Relaxed structures: Pnma Sn2S3(101) on F-43m AlP(110)

1 cell of Sn2S3(101) on 3 of AlP(110), with [010] along [1-10]; the film is strained by +2.9% and −1.9% in the plane and −0.5% along its normal. The learned potential PET-MAD placed the film on the substrate, for up to three pairs of terminations. DFT then relaxed up to 6 Å on each side of the interface, with the rest of the substrate held and the rest of the film rigid, and the same atoms of each slab alone.

The interface (30 Al, 30 P, 36 S and 24 Sn atoms), relaxed in r2SCAN+rVV10:
120
Lattice="3.8633 0 0 0 16.3908 0 0 0 57.6" pbc="T T F"
P 3.858 1.223 6.951
P 3.858 6.686 6.951
P 3.858 12.15 6.951
Al 1.927 2.326 7.559
Al 1.927 7.79 7.559
Al 1.927 13.253 7.559
Al 3.863 0.003 8.973
Al 3.863 5.466 8.973
Al 3.863 10.93 8.973
P 1.93 4.099 9.068
P 1.93 9.562 9.068
P 1.93 15.026 9.068
P 0 1.342 10.966
Al 1.933 2.717 11.005
P 0 6.806 10.966
Al 1.933 8.181 11.005
P 0 12.269 10.966
Al 1.933 13.644 11.005
Al 0 0 12.913
P 1.932 4.098 12.913
Al 0 5.464 12.913
P 1.932 9.561 12.913
Al 0 10.927 12.913
P 1.932 15.025 12.913
P 0 1.366 14.845
Al 1.932 2.732 14.845
P 0 6.83 14.845
Al 1.932 8.195 14.845
P 0 12.293 14.845
Al 1.932 13.659 14.845
Al 0 0 16.776
P 1.932 4.098 16.776
Al 0 5.464 16.776
P 1.932 9.561 16.776
Al 0 10.927 16.776
P 1.932 15.025 16.776
P 0 1.366 18.708
Al 1.932 2.732 18.708
P 0 6.83 18.708
Al 1.932 8.195 18.708
P 0 12.293 18.708
Al 1.932 13.659 18.708
Al 0 5.472 20.628
Al 0 16.346 20.59
P 1.932 4.103 20.651
P 1.932 9.53 20.677
Al 0 10.925 20.653
P 1.932 14.979 20.664
P 3.863 1.365 22.474
Al 1.931 2.711 22.578
P 0 6.835 22.591
P 0 12.292 22.614
Al 1.932 8.235 22.703
Al 1.932 13.677 22.686
Al 3.862 5.079 24.106
Al 0.001 10.556 24.192
Al 0 16.151 24.179
P 1.931 3.912 24.67
P 1.932 9.406 24.745
P 1.932 14.938 24.67
Sn 0.009 1.701 26.298
S 1.939 0.445 27.487
S 0.009 11.377 28.041
Sn 0.008 14.011 28.123
S 0.006 3.389 28.186
Sn 1.938 2.028 29.398
Sn 1.941 11.305 29.801
S 1.942 8.815 29.901
S 1.94 13.814 29.911
S 0.006 0.541 30.346
S 1.937 3.309 31.538
S 0.011 6.267 31.506
S 0.01 11.291 31.626
Sn 0.011 8.746 31.699
Sn 0.004 1.756 32.532
Sn 1.944 5.922 33.27
S 1.935 0.289 33.38
S 1.944 8.621 33.463
Sn 0.003 13.95 33.504
S 0.003 3.051 34.633
S 1.937 12.528 34.644
Sn 1.935 1.628 35.775
S 0.011 6.952 35.824
S 0.002 15.284 35.901
Sn 0.008 9.661 36.022
Sn 1.934 13.813 36.784
S 1.945 4.258 37.468
Sn 1.943 6.79 37.538
S 0.003 12.29 37.74
S 1.942 9.261 37.811
S 0.012 1.594 38.995
S 1.934 14.963 39.059
Sn 0.014 4.066 39.266
S 0.011 6.598 39.337
Sn 0.003 13.444 40.018
Sn 1.944 1.213 40.792
S 1.935 11.97 40.902
S 1.944 3.912 40.984
Sn 0.003 9.241 41.026
S 1.937 7.819 42.165
S 0.003 14.732 42.155
S 0.011 2.243 43.346
Sn 1.935 13.309 43.296
S 0.002 10.575 43.422
Sn 0.008 4.951 43.544
Sn 1.937 9.107 44.293
S 1.942 15.931 45.004
Sn 1.944 2.095 45.091
S 0.007 7.558 45.215
S 1.939 4.578 45.293
S 0.008 13.28 46.548
S 1.939 10.197 46.605
Sn 0.014 15.816 46.81
S 0.009 1.935 46.865
Sn 0.011 8.645 47.473
Sn 1.94 12.985 48.29
S 1.943 7.145 48.409
S 1.944 15.618 48.519
S 0.006 9.899 49.711
Sn 1.937 8.415 50.653

The strained slab of Pnma Sn2S3(101) alone (36 S and 24 Sn atoms), relaxed in r2SCAN+rVV10:
60
Lattice="3.8633 0 0 0 16.3908 0 0 0 38.4" pbc="T T F"
Sn 0.011 2.47 6.952
S 1.942 0.97 7.876
S 0.011 11.639 9.091
S 0.009 3.703 9.216
Sn 0.01 14.275 9.347
Sn 1.94 2.196 10.117
S 1.943 8.924 10.739
Sn 1.943 11.429 10.804
S 0.008 0.638 10.984
S 1.942 13.957 11.083
S 0.012 6.27 12.302
S 1.938 3.292 12.377
Sn 0.012 8.745 12.521
S 0.011 11.306 12.608
Sn 0.005 1.746 13.314
Sn 1.945 5.909 14.072
S 1.935 0.276 14.181
S 1.945 8.608 14.264
Sn 0.003 13.937 14.306
S 0.004 3.038 15.435
S 1.937 12.515 15.445
Sn 1.936 1.615 16.576
S 0.011 6.939 16.626
S 0.003 15.271 16.702
Sn 0.008 9.647 16.823
Sn 1.935 13.8 17.586
S 1.946 4.245 18.27
Sn 1.943 6.777 18.34
S 0.003 12.277 18.542
S 1.942 9.248 18.613
S 0.012 1.581 19.797
S 1.935 14.949 19.861
Sn 0.014 4.053 20.068
S 0.011 6.585 20.138
Sn 0.003 13.431 20.82
Sn 1.945 1.2 21.594
S 1.935 11.957 21.703
S 1.945 3.898 21.786
Sn 0.003 9.228 21.828
S 1.937 7.805 22.967
S 0.004 14.719 22.957
S 0.011 2.229 24.147
Sn 1.936 13.296 24.098
S 0.003 10.562 24.224
Sn 0.008 4.938 24.345
Sn 1.937 9.094 25.094
S 1.943 15.917 25.806
Sn 1.944 2.081 25.892
S 0.008 7.545 26.017
S 1.94 4.565 26.095
S 0.009 13.267 27.35
S 1.939 10.184 27.407
Sn 0.014 15.802 27.612
S 0.01 1.922 27.666
Sn 0.011 8.632 28.275
Sn 1.941 12.972 29.091
S 1.944 7.132 29.211
S 1.944 15.605 29.321
S 0.007 9.886 30.513
Sn 1.937 8.402 31.455
